Relaxed structures from a DFT study of Al on In's site at the intrinsic stacking fault on (111) in InAs (F-43m)

They can include metastable forms, forms that only their symmetry keeps from distorting, and reference structures, such as a clean host or a free molecule. Many lattices were held, and may come from another functional. Learned potentials proposed many of the starting structures, and made any amorphous part.

The perfect crystal (InAs), relaxed in r2SCAN with the lattice free:
{"group": "F-43m", "cell": {"a": 6.131}, "sites": [["As", "4d", 0.25, 0.25, 0.75], ["In", "4a", 0, 0, 0]]}

A periodic cell with the fault and no guest (8 As and 8 In atoms), relaxed in r2SCAN:
16
Lattice="4.3353 0 0 2.1676 3.7545 0 0 0 28.3332" pbc="T T T"
As 0 0 2.646
In 4.335 2.503 3.53
As 4.335 2.503 6.186
In 2.168 1.251 7.069
As 2.168 1.251 9.724
In 0 0 10.612
As 0 0 13.274
In 2.168 1.251 14.162
As 2.168 1.251 16.825
In 0 0 17.708
As 0 0 20.363
In 4.335 2.503 21.246
As 4.335 2.503 23.902
In 2.168 1.251 24.785
As 2.168 1.251 27.441
In 0 0 28.324

A periodic cell with the fault and a point defect at one site (1 Al, 96 As and 95 In atoms), relaxed in r2SCAN:
192
Lattice="13.0058 -7.5089 0 0 15.0178 0 0 0 28.3332" pbc="T T T"
As 10.834 -3.754 2.644
As 4.334 -0.001 2.646
As 2.166 3.753 2.646
As 6.504 3.755 2.645
As 10.835 3.753 2.65
As 4.334 7.509 2.65
As 8.668 7.507 2.65
As 13.005 7.508 2.647
As 2.166 11.259 2.644
As 8.67 -0.002 2.65
As 13.004 0 2.651
As 6.503 11.262 2.651
In 13.002 -5.005 3.528
In 6.501 -1.252 3.533
In 10.839 -1.254 3.538
In 4.337 2.503 3.528
In 8.668 2.501 3.538
In 13.004 2.504 3.538
In 2.167 6.256 3.533
In 6.5 6.256 3.538
In 10.837 6.256 3.533
In 4.334 10.013 3.538
In 8.671 10.009 3.538
In 2.167 13.762 3.528
As 13.001 -5.005 6.184
As 6.502 -1.253 6.19
As 10.842 -1.255 6.196
As 4.337 2.504 6.184
As 8.664 2.498 6.196
As 13.003 2.507 6.195
As 2.166 6.258 6.19
As 6.496 6.254 6.196
As 10.836 6.256 6.19
As 4.334 10.017 6.196
As 8.673 10.007 6.196
As 2.166 13.762 6.184
In 4.334 -2.496 7.084
In 8.671 -2.505 7.074
In 6.495 1.246 7.084
In 2.166 1.251 7.052
In 10.836 1.25 7.077
In 0.006 5.001 7.084
In 4.327 5.002 7.084
In 8.668 5.004 7.074
In 13.004 5.012 7.084
In 2.167 8.761 7.074
In 6.501 8.759 7.077
In 10.843 8.755 7.084
As 10.85 -6.264 9.742
As 4.334 -2.488 9.742
As 8.669 -2.503 9.728
As 6.488 1.244 9.742
As 2.166 1.251 9.702
As 10.837 1.251 9.734
As 0.012 4.997 9.742
As 4.321 4.997 9.742
As 8.67 5.006 9.728
As 2.167 8.76 9.728
As 6.502 8.76 9.734
As 0 12.529 9.742
In 6.5 -3.751 10.619
In 10.839 -3.755 10.613
In 8.665 0.001 10.619
In 6.502 3.754 10.613
In 10.84 3.757 10.619
In 0.001 7.505 10.619
In 4.333 7.505 10.619
In 8.674 7.509 10.619
In 2.167 11.264 10.613
In 0.023 0.014 10.652
In 4.309 0.015 10.652
In 2.167 3.725 10.652
As 6.481 -3.737 13.281
As 10.833 -3.75 13.273
As 8.643 0.012 13.281
As 0.131 0.076 13.327
As 4.203 0.077 13.327
As 2.167 3.603 13.326
As 6.51 3.759 13.273
As 10.861 3.772 13.281
As 0.004 7.481 13.281
As 4.331 7.48 13.281
As 8.697 7.52 13.281
As 2.168 11.257 13.273
In 10.884 -6.251 14.16
In 4.308 -2.465 14.16
In 8.663 -2.498 14.162
Al 2.167 1.252 14.159
In 6.456 1.257 14.16
In 10.837 1.252 14.157
In 0.019 4.965 14.16
In 4.316 4.963 14.16
In 8.678 5.011 14.162
In 2.168 8.752 14.162
In 6.502 8.76 14.157
In 0.027 12.552 14.16
As 2.168 1.252 16.66
As 10.842 -6.256 16.821
As 4.336 -2.499 16.821
As 8.673 -2.502 16.823
As 6.502 1.253 16.821
As 10.84 1.252 16.819
As 0.004 5.004 16.821
As 4.335 5.005 16.821
As 8.672 5.007 16.823
As 2.17 8.762 16.823
As 6.505 8.762 16.819
As 0.003 12.518 16.82
In 6.504 -3.752 17.702
In 10.842 -3.754 17.704
In 0.025 0.015 17.666
In 4.312 0.016 17.666
In 8.671 0.002 17.702
In 2.17 3.726 17.666
In 6.504 3.755 17.704
In 10.841 3.756 17.702
In 0.002 7.509 17.702
In 4.337 7.509 17.702
In 8.673 7.511 17.702
In 2.17 11.266 17.704
As 0.015 0.009 20.327
As 4.324 0.008 20.328
As 2.17 3.741 20.328
As 6.502 -3.754 20.357
As 10.84 -3.753 20.359
As 8.67 0.003 20.357
As 6.505 3.756 20.359
As 10.843 3.756 20.357
As 0 7.507 20.357
As 4.338 7.507 20.357
As 8.674 7.512 20.357
As 2.169 11.264 20.359
In 8.672 -5.003 21.243
In 10.837 -1.25 21.243
In 2.17 -1.248 21.236
In 6.493 -1.244 21.224
In 0.005 2.503 21.236
In 4.335 2.503 21.236
In 8.674 2.506 21.242
In 2.17 6.245 21.224
In 6.508 6.259 21.242
In 10.852 6.265 21.224
In 0.003 10.011 21.243
In 4.336 10.01 21.243
As 8.67 -5.005 23.899
As 2.168 -1.25 23.893
As 10.838 -1.251 23.899
As 6.498 -1.248 23.884
As 0.002 2.502 23.893
As 4.335 2.503 23.893
As 8.672 2.504 23.898
As 2.168 6.251 23.884
As 6.505 6.258 23.898
As 10.845 6.261 23.884
As 0.001 10.01 23.899
As 4.336 10.011 23.899
In 10.84 -6.257 24.78
In 4.336 -2.502 24.78
In 8.666 -2.499 24.778
In 2.169 1.252 24.781
In 6.503 1.252 24.78
In 10.839 1.252 24.784
In 0.001 5.005 24.78
In 4.336 5.006 24.78
In 8.678 5.01 24.777
In 2.169 8.754 24.777
In 6.504 8.76 24.784
In 0.001 12.515 24.78
As 10.838 -6.258 27.437
As 4.335 -2.504 27.437
As 8.666 -2.502 27.435
As 2.167 1.251 27.437
As 6.503 1.251 27.437
As 10.838 1.251 27.441
As -0.001 5.006 27.437
As 4.335 5.005 27.437
As 8.673 5.007 27.435
As 2.167 8.755 27.435
As 6.503 8.76 27.441
As -0.001 12.514 27.437
In 6.502 -3.755 28.327
In 10.835 -3.753 28.32
In 0 -0.001 28.323
In 4.335 -0.001 28.323
In 8.67 0 28.326
In 2.167 3.754 28.323
In 6.505 3.755 28.321
In 10.838 3.754 28.326
In 0 7.508 28.327
In 4.335 7.508 28.326
In 8.671 7.508 28.326
In 2.167 11.259 28.32

A periodic cell with the fault and a point defect at one site (1 Al, 96 As and 95 In atoms), relaxed in r2SCAN:
192
Lattice="13.0058 -7.5089 0 0 15.0178 0 0 0 28.3332" pbc="T T T"
In 6.507 -3.756 0
In 6.5 3.752 0
In 0 7.513 0
As 0 0 2.648
As 8.671 0 2.646
As 4.336 7.509 2.646
As 6.513 -3.76 2.658
As 10.839 -3.753 2.652
As 4.337 -0.001 2.652
As 6.494 3.749 2.658
As 2.168 3.756 2.652
As 10.837 3.754 2.652
As 0 7.519 2.658
As 8.67 7.508 2.652
As 2.169 11.263 2.652
In 2.168 -1.251 3.534
In 6.506 -1.254 3.534
In 10.839 -1.248 3.534
In 0.001 2.503 3.534
In 8.668 2.502 3.534
In 2.168 6.261 3.534
In 6.501 6.255 3.534
In 10.839 6.258 3.534
In 4.339 10.011 3.534
In 8.682 -5.012 3.553
In 4.326 2.497 3.552
In 0.001 10.024 3.552
As 8.693 -5.018 6.214
As 2.169 -1.252 6.19
As 6.509 -1.255 6.19
As 10.839 -1.245 6.19
As 0.001 2.504 6.19
As 4.315 2.491 6.214
As 8.665 2.5 6.19
As 2.168 6.264 6.19
As 6.498 6.254 6.19
As 10.838 6.257 6.19
As 0 10.036 6.214
As 4.342 10.008 6.19
In 10.864 -6.272 7.11
In 4.339 -2.504 7.067
In 8.677 -2.507 7.077
In 2.144 1.237 7.109
In 6.497 1.248 7.077
In 10.839 1.259 7.077
In 0.001 5.009 7.067
In 4.33 5.003 7.077
In 8.669 5.005 7.067
In 2.168 8.768 7.077
In 6.51 8.757 7.077
In 0.001 12.543 7.109
As 4.34 -2.506 9.72
As 8.694 -2.519 9.731
As 6.478 1.24 9.731
As 10.841 1.279 9.731
As 0 5.011 9.72
As 4.313 4.99 9.731
As 8.666 5.003 9.72
As 6.529 8.748 9.731
As 2.166 8.788 9.731
As 10.97 -6.334 9.777
As 2.039 1.177 9.776
As 0 12.665 9.776
In 6.511 -3.758 10.609
In 10.866 -3.792 10.61
Al 0.003 0 10.611
In 4.291 -0.005 10.61
In 8.671 0 10.611
In 2.141 3.718 10.61
In 6.496 3.751 10.609
In 10.858 3.796 10.61
In 0.001 7.517 10.609
In 4.336 7.509 10.611
In 8.718 7.504 10.61
In 2.149 11.305 10.61
As 0 0 13.114
As 6.502 -3.754 13.271
As 10.839 -3.758 13.27
As 4.332 0.001 13.271
As 8.67 0 13.273
As 2.167 3.752 13.271
As 6.504 3.755 13.271
As 10.84 3.756 13.271
As 0 7.507 13.271
As 4.335 7.509 13.273
As 8.673 7.509 13.271
As 2.165 11.265 13.27
In 10.862 -6.272 14.123
In 2.143 1.237 14.123
In -0.001 12.542 14.123
In 4.333 -2.502 14.157
In 8.67 -2.505 14.158
In 6.501 1.252 14.158
In 10.839 1.251 14.158
In 0 5.003 14.157
In 4.335 5.004 14.159
In 8.672 5.007 14.157
In 2.165 8.761 14.158
In 6.504 8.761 14.158
As 10.85 -6.264 16.793
As 4.337 -2.504 16.819
As 8.672 -2.504 16.821
As 2.157 1.245 16.793
As 6.501 1.251 16.821
As 10.838 1.253 16.821
As 0 5.007 16.819
As 4.334 5.005 16.821
As 8.669 5.005 16.819
As 2.168 8.762 16.821
As 6.505 8.76 16.82
As 0 12.528 16.792
In 6.504 -3.755 17.704
In 10.841 -3.763 17.692
In 0.001 0 17.708
In 4.327 0.002 17.692
In 8.671 0 17.704
In 2.165 3.746 17.692
In 6.502 3.754 17.705
In 10.845 3.761 17.692
In 0.001 7.51 17.704
In 4.336 7.509 17.704
In 8.68 7.511 17.692
In 2.162 11.27 17.692
As 10.838 -3.759 20.35
As 4.332 0.001 20.35
As 10.841 3.756 20.35
As 8.674 7.51 20.35
As 6.502 -3.754 20.359
As 0 0 20.361
As 8.67 0 20.36
As 2.167 3.75 20.35
As 6.503 3.755 20.36
As 0 7.508 20.359
As 4.335 7.509 20.359
As 2.164 11.265 20.35
In 8.671 -5.007 21.241
In 2.169 -1.252 21.243
In 10.838 -1.256 21.24
In 6.499 -1.249 21.24
In 0 2.504 21.243
In 4.335 2.502 21.241
In 8.675 2.505 21.24
In 2.168 6.253 21.24
In 6.507 6.26 21.24
In 10.837 6.257 21.243
In 0 10.013 21.241
In 4.332 10.014 21.24
As 8.671 -5.006 23.898
As 2.168 -1.252 23.9
As 6.501 -1.251 23.898
As 10.838 -1.253 23.898
As 0 2.504 23.9
As 4.335 2.503 23.898
As 8.672 2.504 23.898
As 2.167 6.256 23.898
As 6.504 6.258 23.898
As 10.837 6.257 23.9
As 0 10.012 23.898
As 4.334 10.013 23.898
In 10.838 -6.257 24.785
In 4.336 -2.503 24.789
In 8.67 -2.503 24.783
In 2.168 1.252 24.785
In 6.504 1.252 24.783
In 10.839 1.251 24.783
In 0 5.006 24.789
In 4.336 5.006 24.783
In 8.67 5.005 24.789
In 2.168 8.76 24.783
In 6.503 8.761 24.783
In 0 12.514 24.785
As 10.838 -6.257 27.441
As 4.338 -2.505 27.446
As 8.671 -2.504 27.44
As 2.168 1.251 27.441
As 6.503 1.252 27.44
As 10.839 1.251 27.44
As 0 5.008 27.446
As 4.336 5.005 27.44
As 8.668 5.004 27.446
As 2.167 8.76 27.44
As 6.504 8.761 27.44
As 0 12.514 27.441
In 10.838 -3.754 28.328
In 0 0 28.325
In 4.336 0 28.328
In 8.671 0 28.324
In 2.169 3.754 28.328
In 10.839 3.754 28.328
In 4.336 7.509 28.324
In 8.671 7.509 28.328
In 2.168 11.263 28.328

A periodic cell with the fault and a point defect at one site (1 Al, 96 As and 95 In atoms), relaxed in r2SCAN:
192
Lattice="13.0058 -7.5089 0 0 15.0178 0 0 0 28.3332" pbc="T T T"
As 6.5 -3.753 2.641
As 10.838 -3.754 2.642
As 0 0 2.645
As 4.336 0 2.642
As 8.671 0 2.649
As 2.168 3.755 2.642
As 6.507 3.756 2.641
As 10.838 3.754 2.642
As 0 7.505 2.641
As 4.335 7.509 2.649
As 8.67 7.509 2.642
As 2.168 11.263 2.642
In 8.669 -5.004 3.525
In 2.169 -1.252 3.528
In 6.502 -1.251 3.533
In 10.839 -1.252 3.533
In 0 2.504 3.528
In 4.338 2.504 3.525
In 8.671 2.504 3.533
In 2.168 6.257 3.533
In 6.504 6.257 3.533
In 10.838 6.257 3.528
In 0 10.009 3.525
In 4.335 10.013 3.533
As 8.668 -5.004 6.182
As 2.169 -1.252 6.185
As 6.503 -1.253 6.19
As 10.84 -1.251 6.19
As 0 2.504 6.185
As 4.338 2.505 6.183
As 8.67 2.504 6.19
As 2.166 6.258 6.19
As 6.503 6.256 6.19
As 10.837 6.257 6.184
As 0 10.008 6.183
As 4.336 10.013 6.19
In 10.836 -6.256 7.064
In 4.334 -2.502 7.078
In 8.673 -2.503 7.076
In 2.171 1.253 7.064
In 6.502 1.25 7.076
In 10.838 1.253 7.076
In 0 5.004 7.078
In 4.334 5.006 7.076
In 8.672 5.007 7.078
In 2.169 8.762 7.076
In 6.504 8.759 7.076
In 0 12.512 7.064
As 10.836 -6.256 9.718
As 4.333 -2.501 9.735
As 8.674 -2.504 9.732
As 6.5 1.249 9.732
As 2.17 1.253 9.719
As 10.838 1.255 9.732
As 0 5.003 9.735
As 4.332 5.004 9.732
As 8.673 5.007 9.735
As 2.168 8.764 9.732
As 6.506 8.758 9.732
As 0 12.512 9.719
In 6.503 -3.754 10.618
In 10.84 -3.761 10.627
In 0 0.001 10.593
In 4.329 0.002 10.627
In 8.671 0 10.62
In 2.167 3.748 10.627
In 6.503 3.755 10.618
In 10.844 3.759 10.627
In 0 7.509 10.618
In 4.336 7.509 10.62
In 8.677 7.511 10.627
In 2.163 11.268 10.627
As 6.502 -3.754 13.28
As 10.839 -3.77 13.293
As 0 0 13.251
As 4.321 0.007 13.293
As 8.67 0 13.284
As 2.167 3.739 13.294
As 6.504 3.755 13.28
As 10.851 3.763 13.293
As 0 7.507 13.28
As 4.335 7.509 13.284
As 8.684 7.516 13.293
As 2.155 11.271 13.293
In 10.863 -6.272 14.201
In 4.333 -2.502 14.166
In 8.672 -2.507 14.169
In 2.142 1.236 14.201
In 6.498 1.251 14.169
In 10.839 1.255 14.169
In -0.001 5.003 14.166
In 4.333 5.002 14.169
In 8.672 5.007 14.166
In 2.165 8.763 14.169
In 6.506 8.76 14.169
In 0 12.543 14.201
As 4.339 -2.505 16.827
As 8.691 -2.519 16.831
As 6.479 1.243 16.831
As 10.843 1.278 16.831
As 0 5.009 16.827
As 4.315 4.989 16.831
As 8.668 5.004 16.827
As 2.164 8.786 16.831
As 6.528 8.751 16.831
As 10.968 -6.332 16.876
As 2.039 1.176 16.876
As 0.001 12.664 16.876
In 6.509 -3.757 17.708
In 10.861 -3.793 17.705
Al 0.002 0 17.702
In 4.292 -0.001 17.705
In 8.671 0 17.703
In 2.145 3.716 17.705
In 6.498 3.751 17.708
In 10.861 3.794 17.705
In 0.001 7.515 17.708
In 4.336 7.509 17.703
In 8.716 7.508 17.705
In 2.147 11.302 17.705
As 0.001 -0.001 20.195
As 6.503 -3.755 20.362
As 10.839 -3.759 20.358
As 4.333 0.001 20.358
As 8.671 0 20.357
As 2.168 3.75 20.358
As 6.503 3.754 20.362
As 10.842 3.756 20.358
As 0 7.508 20.362
As 4.336 7.508 20.357
As 8.674 7.51 20.358
As 2.165 11.265 20.358
In 8.671 -5.006 21.245
In 6.502 -1.25 21.24
In 10.839 -1.254 21.24
In 2.144 -1.237 21.202
In 0.001 2.473 21.202
In 4.336 2.503 21.245
In 8.674 2.504 21.24
In 2.169 6.255 21.24
In 6.506 6.259 21.24
In 10.864 6.271 21.202
In 0.001 10.012 21.245
In 4.334 10.012 21.24
As 8.671 -5.006 23.9
As 10.838 -1.255 23.896
As 2.155 -1.245 23.865
As 6.502 -1.249 23.896
As 0.001 2.487 23.865
As 4.336 2.503 23.9
As 8.674 2.503 23.895
As 2.169 6.254 23.896
As 6.505 6.26 23.896
As 10.852 6.264 23.865
As 0.001 10.011 23.9
As 4.333 10.012 23.895
In 10.842 -6.259 24.775
In 4.324 -2.496 24.763
In 8.669 -2.503 24.782
In 2.166 1.249 24.775
In 10.84 1.249 24.782
In 6.506 1.253 24.782
In 0.001 4.991 24.763
In 4.339 5.006 24.783
In 8.684 5.013 24.763
In 2.168 8.757 24.782
In 6.502 8.762 24.782
In 0.001 12.518 24.775
As 10.84 -6.258 27.432
As 4.33 -2.5 27.423
As 8.669 -2.502 27.438
As 10.839 1.249 27.438
As 2.167 1.25 27.432
As 6.505 1.253 27.438
As 0.001 4.998 27.423
As 4.338 5.006 27.438
As 8.677 5.009 27.423
As 2.168 8.758 27.438
As 6.502 8.761 27.438
As 0.001 12.516 27.432
In 6.497 -3.751 28.316
In 10.839 -3.755 28.318
In 0.001 0 28.322
In 4.335 0 28.318
In 8.671 0 28.326
In 2.168 3.753 28.318
In 6.511 3.758 28.316
In 10.84 3.755 28.318
In 0.001 7.501 28.316
In 4.336 7.509 28.326
In 8.672 7.509 28.318
In 2.168 11.264 28.318

A periodic cell with the fault and a point defect at one site (1 Al, 96 As and 95 In atoms), relaxed in r2SCAN:
192
Lattice="13.0058 -7.5089 0 0 15.0178 0 0 0 28.3332" pbc="T T T"
As 10.838 -3.755 2.644
As 0.011 0.006 2.611
As 4.322 0.007 2.61
As 8.669 0.001 2.64
As 2.167 3.739 2.61
As 6.503 3.754 2.645
As 10.841 3.754 2.64
As -0.001 7.505 2.641
As 4.336 7.506 2.64
As 8.672 7.511 2.64
As 2.167 11.262 2.644
As 6.5 11.263 2.641
In 8.669 -5.004 3.527
In 10.835 -1.252 3.528
In 2.167 -1.249 3.52
In 6.491 -1.245 3.509
In 0.003 2.5 3.52
In 4.332 2.501 3.519
In 8.672 2.504 3.527
In 2.168 6.243 3.509
In 6.505 6.258 3.527
In 10.849 6.263 3.509
In 0.001 10.009 3.527
In 4.334 10.009 3.528
As 8.669 -5.006 6.183
As 2.167 -1.251 6.177
As 10.837 -1.251 6.183
As 6.497 -1.249 6.169
As 0.001 2.502 6.177
As 4.334 2.502 6.176
As 8.672 2.503 6.183
As 2.168 6.251 6.169
As 6.504 6.258 6.183
As 10.844 6.26 6.169
As 0 10.01 6.183
As 4.335 10.01 6.183
In 10.839 -6.258 7.064
In 4.335 -2.502 7.064
In 8.665 -2.5 7.061
In 2.168 1.251 7.065
In 6.502 1.251 7.063
In 10.838 1.252 7.07
In 0.001 5.005 7.064
In 4.335 5.005 7.063
In 8.677 5.009 7.061
In 2.168 8.754 7.061
In 6.503 8.76 7.07
In 0.001 12.515 7.064
As 10.838 -6.258 9.72
As 4.336 -2.503 9.72
As 8.669 -2.502 9.718
As 2.168 1.252 9.721
As 6.503 1.251 9.719
As 10.838 1.251 9.725
As 0 5.006 9.72
As 4.335 5.006 9.719
As 8.673 5.007 9.717
As 2.168 8.758 9.718
As 6.503 8.76 9.725
As 0 12.515 9.72
In 6.503 -3.753 10.614
In 10.838 -3.754 10.608
In 0 0 10.612
In 4.336 0 10.612
In 8.67 -0.001 10.613
In 2.168 3.755 10.612
In 6.504 3.755 10.608
In 10.838 3.756 10.613
In 0.001 7.509 10.614
In 4.334 7.509 10.613
In 8.672 7.508 10.613
In 2.168 11.262 10.608
As 6.504 -3.753 13.278
As 10.839 -3.755 13.272
As 0 0 13.276
As 4.336 0 13.275
As 8.67 -0.002 13.277
As 2.168 3.755 13.275
As 6.502 3.754 13.272
As 10.837 3.756 13.277
As 0.002 7.509 13.278
As 4.333 7.509 13.277
As 8.671 7.507 13.277
As 2.168 11.264 13.272
In 10.838 -6.257 14.166
In 4.334 -2.503 14.166
In 8.674 -2.505 14.17
In 2.168 1.252 14.163
In 6.502 1.252 14.166
In 10.837 1.251 14.162
In -0.001 5.005 14.166
In 4.336 5.005 14.166
In 8.667 5.004 14.17
In 2.167 8.765 14.17
In 6.502 8.76 14.163
In 0 12.514 14.166
As 10.839 -6.258 16.83
As 4.338 -2.502 16.83
As 8.682 -2.508 16.836
As 2.169 1.252 16.826
As 6.505 1.251 16.83
As 10.839 1.252 16.825
As 0.002 5.008 16.83
As 4.336 5.008 16.83
As 8.662 5.001 16.836
As 2.169 8.773 16.836
As 6.504 8.761 16.825
As 0 12.515 16.83
In 6.508 -3.755 17.712
In 10.851 -3.76 17.729
In 0.002 0.001 17.711
In 4.336 0.001 17.712
In 8.674 -0.002 17.711
In 6.494 3.75 17.73
In 2.169 3.755 17.712
In 10.836 3.754 17.711
In 0.002 7.513 17.712
In 4.335 7.513 17.711
In 8.67 7.507 17.711
In 2.169 11.277 17.729
As 6.509 -3.757 20.367
As 10.861 -3.767 20.39
As 0 0 20.367
As 4.337 0 20.367
As 8.676 -0.003 20.366
As 6.483 3.742 20.391
As 2.169 3.756 20.367
As 10.834 3.752 20.366
As 0.001 7.515 20.367
As 4.335 7.515 20.366
As 8.667 7.506 20.366
As 2.169 11.29 20.39
In 6.506 -1.252 21.247
In 2.169 6.26 21.247
In 10.837 6.256 21.246
In 8.678 -5.008 21.252
In 10.844 -1.255 21.252
In 2.169 -1.222 21.287
In 0.027 2.489 21.287
In 4.312 2.489 21.287
In 8.666 2.5 21.252
In 6.499 6.255 21.252
In 0.002 10.019 21.252
In 4.335 10.019 21.252
As 8.696 -5.017 23.907
As 6.506 -1.254 23.901
As 10.86 -1.267 23.907
As 8.647 2.492 23.907
As 6.482 6.242 23.907
As 2.168 6.26 23.901
As 10.835 6.255 23.901
As 0.004 10.039 23.907
As 4.333 10.038 23.907
As 2.168 -1.102 23.956
As 0.131 2.427 23.956
As 4.208 2.429 23.955
In 10.884 -6.259 24.784
In 4.315 -2.464 24.784
In 8.678 -2.506 24.783
In 6.459 1.249 24.784
Al 2.17 1.252 24.783
In 10.839 1.252 24.782
In 0.024 4.967 24.783
In 4.312 4.968 24.784
In 8.665 5.002 24.782
In 2.169 8.768 24.783
In 6.504 8.76 24.782
In 0.021 12.555 24.784
As 2.167 1.25 27.276
As 10.841 -6.257 27.437
As 4.333 -2.502 27.437
As 8.671 -2.504 27.438
As 6.5 1.252 27.437
As 10.839 1.25 27.436
As 0 5.002 27.437
As 4.335 5.002 27.437
As 8.67 5.005 27.437
As 2.168 8.76 27.438
As 6.503 8.76 27.436
As 0.003 12.515 27.437
In 6.502 -3.754 28.32
In 10.839 -3.755 28.322
In 0.024 0.013 28.282
In 4.311 0.014 28.281
In 8.669 0 28.318
In 2.168 3.725 28.281
In 6.503 3.754 28.323
In 10.84 3.755 28.318
In 0.001 7.507 28.32
In 4.336 7.507 28.318
In 8.673 7.509 28.319
In 2.168 11.262 28.322

A periodic cell with the fault and a point defect at one site (1 Al, 96 As and 95 In atoms), relaxed in r2SCAN:
192
Lattice="13.0058 -7.5089 0 0 15.0178 0 0 0 28.3332" pbc="T T T"
As 0 0.001 2.481
As 6.503 -3.754 2.645
As 10.838 -3.757 2.643
As 4.333 0.002 2.643
As 8.67 0.001 2.642
As 2.168 3.752 2.643
As 6.503 3.755 2.644
As 10.84 3.757 2.643
As 0 7.51 2.644
As 4.335 7.51 2.643
As 8.673 7.511 2.643
As 2.165 11.266 2.643
In 8.671 -5.005 3.529
In 10.839 -1.252 3.525
In 2.143 -1.236 3.487
In 6.502 -1.25 3.525
In 0 2.476 3.487
In 4.335 2.503 3.528
In 8.672 2.505 3.525
In 2.168 6.256 3.525
In 6.505 6.259 3.526
In 10.863 6.272 3.487
In 0 10.013 3.528
In 4.334 10.014 3.525
As 2.155 -1.244 6.15
As 0 2.489 6.15
As 8.67 -5.005 6.184
As 10.837 -1.254 6.18
As 6.501 -1.249 6.18
As 4.335 2.504 6.183
As 8.673 2.504 6.181
As 2.168 6.255 6.18
As 6.505 6.26 6.181
As 10.85 6.265 6.15
As 0 10.012 6.183
As 4.333 10.013 6.18
In 4.323 -2.495 7.048
In 0 4.992 7.048
In 8.683 5.013 7.049
In 10.842 -6.259 7.059
In 8.668 -2.502 7.066
In 10.839 1.25 7.066
In 2.165 1.25 7.059
In 6.504 1.254 7.066
In 4.338 5.007 7.066
In 2.167 8.759 7.066
In 6.502 8.763 7.066
In 0 12.519 7.059
As 10.839 -6.258 9.715
As 4.33 -2.5 9.708
As 8.67 -2.503 9.721
As 2.166 1.251 9.715
As 6.503 1.252 9.721
As 10.838 1.251 9.721
As 0 5 9.707
As 4.336 5.007 9.721
As 8.676 5.009 9.708
As 2.168 8.76 9.721
As 6.503 8.761 9.721
As 0 12.517 9.715
In 6.498 -3.751 10.605
In 10.839 -3.755 10.607
In 0 0 10.609
In 4.334 0 10.607
In 8.671 0 10.611
In 2.167 3.754 10.607
In 6.508 3.758 10.604
In 10.839 3.756 10.608
In 0 7.504 10.604
In 4.336 7.509 10.611
In 8.672 7.509 10.607
In 2.167 11.265 10.607
As 6.501 -3.753 13.269
As 10.839 -3.754 13.271
As 0 0 13.273
As 4.335 -0.001 13.271
As 8.67 0 13.274
As 2.166 3.755 13.271
As 6.505 3.755 13.269
As 10.837 3.755 13.271
As 0 7.507 13.269
As 4.335 7.509 13.274
As 8.671 7.508 13.271
As 2.168 11.264 13.271
In 10.837 -6.257 14.162
In 4.335 -2.503 14.166
In 8.669 -2.504 14.16
In 2.167 1.252 14.161
In 6.501 1.252 14.16
In 10.839 1.251 14.16
In -0.001 5.006 14.166
In 4.335 5.005 14.16
In 8.669 5.006 14.166
In 2.166 8.761 14.16
In 6.503 8.761 14.16
In -0.001 12.514 14.162
As 10.838 -6.257 16.825
As 4.338 -2.504 16.83
As 8.671 -2.503 16.824
As 2.168 1.252 16.825
As 6.502 1.252 16.824
As 10.839 1.253 16.824
As 0 5.009 16.83
As 4.335 5.006 16.824
As 8.668 5.005 16.83
As 2.167 8.762 16.824
As 6.504 8.761 16.824
As 0 12.515 16.825
In 6.507 -3.756 17.716
In 10.838 -3.754 17.712
In 0 0.001 17.708
In 4.336 0.001 17.712
In 8.671 0.001 17.707
In 2.168 3.755 17.712
In 6.499 3.753 17.716
In 10.839 3.755 17.712
In 0 7.514 17.716
In 4.336 7.51 17.707
In 8.671 7.51 17.712
In 2.168 11.264 17.712
As 6.512 -3.76 20.373
As 10.839 -3.752 20.368
As -0.001 0.001 20.364
As 4.336 -0.001 20.368
As 8.67 0 20.362
As 6.493 3.749 20.374
As 2.167 3.756 20.368
As 10.836 3.755 20.368
As 0 7.521 20.373
As 4.335 7.509 20.362
As 8.669 7.508 20.368
As 2.169 11.264 20.368
In 6.505 -1.253 21.25
In 10.839 -1.247 21.25
In 8.667 2.503 21.25
In 2.167 6.261 21.25
In 8.681 -5.011 21.268
In 2.167 -1.25 21.25
In 0 2.503 21.25
In 4.324 2.497 21.268
In 6.5 6.256 21.25
In 10.838 6.258 21.25
In 0 10.025 21.268
In 4.339 10.012 21.25
As 8.692 -5.018 23.93
As 2.168 -1.252 23.907
As 6.507 -1.254 23.906
As 10.838 -1.245 23.906
As 0 2.504 23.907
As 4.313 2.491 23.93
As 8.665 2.501 23.906
As 2.167 6.264 23.905
As 6.498 6.255 23.906
As 10.837 6.258 23.907
As 0 10.037 23.93
As 4.34 10.01 23.906
In 10.863 -6.271 24.826
In 4.337 -2.504 24.786
In 8.676 -2.506 24.792
In 2.143 1.238 24.827
In 6.497 1.249 24.792
In 10.839 1.259 24.792
In 0 5.009 24.786
In 4.33 5.003 24.792
In 8.669 5.005 24.786
In 2.167 8.768 24.792
In 6.509 8.758 24.792
In 0 12.545 24.827
As 4.339 -2.504 27.44
As 8.692 -2.517 27.447
As 6.478 1.242 27.447
As 10.841 1.279 27.447
As -0.001 5.01 27.44
As 4.314 4.991 27.447
As 8.667 5.005 27.44
As 2.165 8.787 27.447
As 6.528 8.751 27.447
As 10.968 -6.332 27.495
As 2.039 1.178 27.495
As 0 12.664 27.496
In 6.51 -3.757 28.322
In 10.861 -3.792 28.322
Al 0.002 0 28.321
In 4.291 -0.001 28.323
In 8.671 0.002 28.321
In 2.144 3.718 28.323
In 6.496 3.752 28.322
In 10.859 3.795 28.322
In 0 7.517 28.322
In 4.336 7.51 28.321
In 8.716 7.508 28.323
In 2.147 11.303 28.323
